Relaxed crystal structures

Mo4Co2C (Fd-3m), relaxed in PBEsol:
{"group": "Fd-3m", "origin": 2, "cell": {"a": 11.161}, "sites": [["Mo", "16c", 0, 0, 0], ["Mo", "48f", 0.4365, 0.125, 0.125], ["Co", "32e", 0.2062, 0.2062, 0.2062], ["C", "16d", 0.5, 0.5, 0.5]]}

CsMo6Te7 (R-3), relaxed in r2SCAN:
{"group": "R-3", "cell": {"a": 10.485, "c": 25.529}, "sites": [["Cs", "6c", 0, 0, 0.1198], ["Mo", "18f", 0.0105, 0.1518, 0.5443], ["Mo", "18f", 0.0156, 0.1512, 0.3647], ["Te", "6c", 0, 0, 0.2758], ["Te", "18f", 0.0077, 0.3718, 0.297], ["Te", "18f", 0.0136, 0.3726, 0.1199]]}

HfMo2 (P63/mmc), relaxed in r2SCAN:
{"group": "P6_3/mmc", "cell": {"a": 5.353, "c": 17.341}, "sites": [["Hf", "4e", 0, 0, 0.0949], ["Hf", "4f", "1/3", "2/3", 0.1564], ["Mo", "4f", "1/3", "2/3", 0.6234], ["Mo", "6g", 0.5, 0, 0], ["Mo", "6h", 0.8365, 0.673, 0.25]]}
